Relaxed structures: P2/c InTaO4(010) on I41/a BaMoO4(101)

3 cells of InTaO4(010) on 2 of BaMoO4(101), with [10-1] along [11-1]; the film is strained by +4.3% and −1.2% in the plane and −1.6% along its normal. The learned potential PET-MAD placed the film on the substrate, for up to three pairs of terminations. DFT then relaxed up to 6 Å on each side of the interface, with the rest of the substrate held and the rest of the film rigid, and the same atoms of each slab alone.

The interface (16 Ba, 24 In, 16 Mo, 160 O and 24 Ta atoms), relaxed in r2SCAN+rVV10:
240
Lattice="-2.7941 6.9035 0 -8.3823 -6.9035 0 0 0 56" pbc="T T F"
O -6.643 -0.126 6.723
O -1.054 -0.126 6.723
Ba -8.302 1.938 6.847
Ba -2.713 1.938 6.847
O -4.992 -2.453 7.022
O -2.198 4.451 7.022
O -7.763 -3.674 7.593
O -4.969 3.23 7.593
Mo -5.535 -0.971 7.796
Mo -2.741 5.932 7.796
O -9.715 0.104 8.058
O -4.127 0.104 8.058
O -6.934 1.824 9.045
O -1.345 1.824 9.045
Mo -8.382 -3.924 9.213
Mo -5.588 2.98 9.213
O -6.283 -1.331 9.374
O -3.488 5.572 9.374
O -9.041 -2.472 9.989
O -3.452 -2.472 9.989
O -7.056 -4.539 10.221
O -4.262 2.365 10.221
Ba -8.377 0.085 10.487
Ba -2.789 0.085 10.487
Ba -5.588 -2.768 11.759
Ba -2.794 4.136 11.759
O -6.887 1.877 12.002
O -1.299 1.877 12.002
O -10.484 -0.184 12.25
O -4.896 -0.184 12.25
O -7.69 -1.255 12.724
O -2.102 -1.255 12.724
Mo -8.382 -5.654 13.036
Mo -5.588 1.249 13.036
O -7.084 -4.467 13.267
O -4.29 2.437 13.267
O -9.681 -2.825 14.083
O -4.093 -2.825 14.083
Mo -8.382 -1.637 14.314
Mo -2.794 -1.637 14.314
O -6.28 0.867 14.625
O -0.692 0.867 14.625
O -9.074 -0.204 15.1
O -3.486 -0.204 15.1
O -7.084 -2.265 15.348
O -4.29 4.639 15.348
Ba -5.588 -4.524 15.591
Ba -2.794 2.38 15.591
Ba -5.588 -0.506 16.869
Ba -2.794 6.397 16.869
O -9.681 -2.765 17.112
O -4.093 -2.765 17.112
O -7.69 -4.826 17.36
O -4.896 2.078 17.36
O -7.69 1.007 17.834
O -2.102 1.007 17.834
Mo -8.382 -3.393 18.146
Mo -5.588 3.511 18.146
O -7.084 -2.205 18.377
O -4.29 4.699 18.377
O -9.681 -0.563 19.193
O -4.093 -0.563 19.193
Mo -8.382 0.625 19.424
Mo -2.794 0.625 19.424
O -9.074 -3.775 19.735
O -6.28 3.129 19.735
O -6.28 -4.846 20.209
O -3.486 2.058 20.209
O -7.084 -0.003 20.458
O -1.496 -0.003 20.458
Ba -5.588 -2.262 20.701
Ba -2.794 4.642 20.701
Ba -5.62 1.777 21.904
Ba -8.355 -5.127 22.03
O -4.188 -0.522 22.262
O -9.857 -0.572 22.415
O -4.893 4.381 22.407
O -7.74 -2.529 22.478
O -4.812 -3.705 23.093
Mo -2.829 -1.129 23.24
Mo -8.43 -1.128 23.329
O -1.936 3.083 23.274
O -7.204 0.151 23.391
O -1.597 0.135 23.462
O -4.379 1.884 24.19
O -6.829 -5.14 24.496
Mo -5.526 -3.948 24.698
Mo -2.963 2.809 24.689
O -3.467 -1.477 24.829
O -8.946 -1.401 24.986
O -6.268 -2.46 25.164
O -3.504 4.361 25.214
Ba -5.649 0.03 25.511
Ba -2.834 6.856 25.599
O -7.089 2.44 25.95
O -2.233 1.844 26.054
O -6.202 -3.935 27.841
O -6.904 -0.718 27.79
O -4.361 0.598 27.784
O -4.98 3.831 27.784
O -2.356 5.289 27.778
O -8.675 -5.522 27.852
In -6.951 3.259 28.045
In -2.379 1.196 28.154
In -8.803 -1.241 28.428
Ta -3.718 4.575 28.906
Ta -7.439 -4.689 28.977
Ta -5.58 -0.124 29.023
O -4.569 -1.809 29.307
O -1.956 -0.652 29.272
O -8.452 -3.02 29.385
O -9.213 0.548 29.399
O -6.577 1.617 29.385
O -2.716 2.873 29.353
O -2.377 5.079 30.538
O -8.759 -5.188 30.604
O -6.161 -4.17 30.616
O -6.92 -0.629 30.565
O -4.301 0.434 30.571
O -4.952 4.037 30.556
Ta -3.233 -1.245 30.902
Ta -7.903 1.11 30.965
Ta -1.402 3.373 30.965
In -4.645 2.236 31.744
In -6.512 -2.378 31.776
In -2.778 6.829 31.755
O -8.591 -2.67 32.146
O -4.424 -2.092 32.099
O -2.069 -0.362 32.101
O -9.084 0.226 32.15
O -2.594 2.527 32.15
O -6.698 1.939 32.153
O -8.628 -5.531 33.466
O -6.254 -3.814 33.471
O -6.766 -0.929 33.466
O -4.391 0.788 33.471
O -4.903 3.674 33.466
O -2.528 5.39 33.471
In -8.837 -1.224 33.84
In -2.317 1.078 33.84
In -6.974 3.379 33.84
Ta -7.441 -4.675 34.669
Ta -5.578 -0.072 34.669
Ta -3.716 4.53 34.669
O -8.479 -2.996 35.046
O -4.542 -1.751 35.044
O -1.96 -0.695 35.046
O -9.199 0.551 35.044
O -6.616 1.606 35.046
O -2.679 2.852 35.044
O -8.736 -5.204 36.241
O -6.15 -4.147 36.243
O -6.873 -0.602 36.241
O -4.287 0.455 36.243
O -5.01 4.001 36.241
O -2.424 5.058 36.243
Ta -3.25 -1.222 36.619
Ta -7.907 1.079 36.619
Ta -1.387 3.38 36.619
In -6.51 -2.373 37.448
In -4.647 2.23 37.448
In -2.784 6.832 37.448
O -8.582 -2.665 37.819
O -4.437 -2.084 37.818
O -2.062 -0.364 37.819
O -9.094 0.218 37.818
O -6.719 1.937 37.819
O -2.574 2.519 37.818
O -8.628 -5.531 39.157
O -6.254 -3.814 39.162
O -6.766 -0.929 39.157
O -4.391 0.788 39.162
O -4.903 3.674 39.157
O -2.528 5.39 39.162
In -8.837 -1.224 39.531
In -2.317 1.078 39.531
In -6.974 3.379 39.531
Ta -7.441 -4.675 40.36
Ta -5.578 -0.072 40.36
Ta -3.716 4.53 40.36
O -8.479 -2.996 40.737
O -4.542 -1.751 40.735
O -1.96 -0.695 40.737
O -9.199 0.551 40.735
O -6.616 1.606 40.737
O -2.679 2.852 40.735
O -8.736 -5.204 41.932
O -6.15 -4.147 41.935
O -6.873 -0.602 41.932
O -4.287 0.455 41.935
O -5.01 4.001 41.932
O -2.424 5.058 41.935
Ta -3.25 -1.222 42.31
Ta -7.907 1.079 42.31
Ta -1.387 3.38 42.31
In -6.51 -2.373 43.139
In -4.647 2.23 43.139
In -2.784 6.832 43.139
O -8.582 -2.665 43.511
O -4.437 -2.084 43.509
O -2.062 -0.364 43.511
O -9.094 0.218 43.509
O -6.719 1.937 43.511
O -2.574 2.519 43.509
O -8.634 -5.524 44.822
O -6.248 -3.822 44.825
O -6.771 -0.922 44.822
O -4.385 0.78 44.825
O -4.908 3.68 44.822
O -2.522 5.382 44.825
In -8.837 -1.222 45.234
In -2.317 1.079 45.234
In -6.974 3.38 45.234
Ta -7.442 -4.672 46.002
Ta -5.58 -0.07 46.002
Ta -3.717 4.532 46.002
O -8.446 -2.996 46.416
O -4.575 -1.749 46.416
O -1.926 -0.695 46.416
O -9.232 0.552 46.416
O -6.583 1.606 46.416
O -2.712 2.853 46.416
O -8.799 -5.193 47.58
O -6.09 -4.156 47.58
O -6.936 -0.591 47.58
O -4.227 0.447 47.58
O -5.074 4.012 47.58
O -2.364 5.049 47.58
Ta -3.255 -1.225 48.074
Ta -7.912 1.077 48.074
Ta -1.393 3.378 48.074
In -6.516 -2.373 48.548
In -4.653 2.229 48.548
In -2.791 6.831 48.548
O -8.423 -2.858 49.18
O -4.607 -1.888 49.181
O -1.904 -0.557 49.18
O -9.264 0.413 49.181
O -6.561 1.744 49.18
O -2.745 2.714 49.181

The strained slab of P2/c InTaO4(010) alone (24 In, 96 O and 24 Ta atoms), relaxed in r2SCAN+rVV10:
144
Lattice="-2.7941 6.9035 0 -8.3823 -6.9035 0 0 0 34.56" pbc="T T F"
O -8.792 -5.344 6.581
O -6.094 -4.012 6.582
O -6.929 -0.742 6.581
O -4.231 0.591 6.582
O -5.066 3.861 6.581
O -2.369 5.193 6.582
In -8.84 -1.226 7.212
In -2.321 1.075 7.212
In -6.977 3.376 7.212
Ta -7.443 -4.678 7.687
Ta -5.58 -0.076 7.687
Ta -3.718 4.527 7.687
O -8.414 -3.006 8.192
O -4.609 -1.748 8.192
O -1.895 -0.704 8.192
O -9.265 0.553 8.192
O -6.551 1.597 8.192
O -2.746 2.854 8.192
O -8.767 -5.204 9.345
O -6.118 -4.152 9.346
O -6.904 -0.602 9.345
O -4.255 0.451 9.346
O -5.041 4.001 9.345
O -2.393 5.053 9.346
Ta -3.251 -1.226 9.766
Ta -7.908 1.075 9.766
Ta -1.388 3.376 9.766
In -6.51 -2.377 10.534
In -4.647 2.226 10.534
In -2.785 6.828 10.534
O -8.579 -2.674 10.946
O -4.442 -2.079 10.946
O -2.059 -0.373 10.946
O -9.099 0.222 10.946
O -6.716 1.928 10.946
O -2.58 2.523 10.946
O -8.628 -5.535 12.257
O -6.253 -3.818 12.262
O -6.765 -0.932 12.257
O -4.391 0.784 12.262
O -4.903 3.67 12.257
O -2.528 5.387 12.262
In -8.837 -1.227 12.631
In -2.317 1.074 12.631
In -6.974 3.375 12.631
Ta -7.441 -4.678 13.46
Ta -5.578 -0.076 13.46
Ta -3.715 4.526 13.46
O -8.479 -3 13.837
O -4.542 -1.754 13.835
O -1.959 -0.699 13.837
O -9.198 0.547 13.835
O -6.616 1.602 13.837
O -2.679 2.848 13.835
O -8.735 -5.208 15.032
O -6.149 -4.151 15.035
O -6.873 -0.605 15.032
O -4.287 0.452 15.035
O -5.01 3.997 15.032
O -2.424 5.054 15.035
Ta -3.25 -1.226 15.41
Ta -7.907 1.075 15.41
Ta -1.387 3.376 15.41
In -6.509 -2.376 16.239
In -4.647 2.226 16.239
In -2.784 6.829 16.239
O -8.581 -2.669 16.611
O -4.436 -2.087 16.609
O -2.062 -0.368 16.611
O -9.093 0.214 16.609
O -6.719 1.933 16.611
O -2.574 2.515 16.609
O -8.628 -5.535 17.949
O -6.765 -0.932 17.949
O -4.903 3.67 17.949
O -6.253 -3.818 17.953
O -4.391 0.784 17.953
O -2.528 5.387 17.953
In -8.837 -1.227 18.323
In -2.317 1.074 18.323
In -6.974 3.375 18.323
Ta -7.441 -4.678 19.151
Ta -5.578 -0.076 19.151
Ta -3.715 4.526 19.151
O -8.479 -3 19.529
O -4.542 -1.754 19.526
O -1.959 -0.699 19.529
O -9.198 0.547 19.526
O -6.616 1.602 19.529
O -2.679 2.848 19.526
O -8.735 -5.208 20.723
O -6.149 -4.151 20.726
O -6.873 -0.605 20.723
O -4.287 0.452 20.726
O -5.01 3.997 20.723
O -2.424 5.054 20.726
Ta -3.25 -1.226 21.101
Ta -7.907 1.075 21.101
Ta -1.387 3.376 21.101
In -6.509 -2.376 21.93
In -4.647 2.226 21.93
In -2.784 6.829 21.93
O -8.581 -2.669 22.302
O -4.436 -2.087 22.3
O -2.062 -0.368 22.302
O -9.093 0.214 22.3
O -6.719 1.933 22.302
O -2.574 2.515 22.3
O -8.633 -5.528 23.613
O -6.247 -3.826 23.617
O -6.771 -0.925 23.613
O -4.385 0.776 23.617
O -4.908 3.677 23.613
O -2.522 5.379 23.617
In -8.837 -1.225 24.025
In -2.317 1.076 24.025
In -6.974 3.377 24.025
Ta -7.442 -4.676 24.793
Ta -5.579 -0.073 24.793
Ta -3.717 4.529 24.793
O -8.445 -3 25.207
O -4.574 -1.753 25.207
O -1.926 -0.699 25.207
O -9.231 0.548 25.207
O -6.583 1.603 25.207
O -2.712 2.85 25.207
O -8.799 -5.197 26.371
O -6.09 -4.159 26.371
O -6.936 -0.594 26.371
O -4.227 0.443 26.371
O -5.073 4.008 26.371
O -2.364 5.045 26.371
Ta -3.255 -1.228 26.866
Ta -7.912 1.073 26.866
Ta -1.392 3.374 26.866
In -6.516 -2.377 27.339
In -4.653 2.225 27.339
In -2.79 6.828 27.339
O -8.423 -2.862 27.972
O -4.607 -1.892 27.972
O -1.904 -0.561 27.972
O -9.264 0.409 27.972
O -6.56 1.741 27.972
O -2.744 2.711 27.972
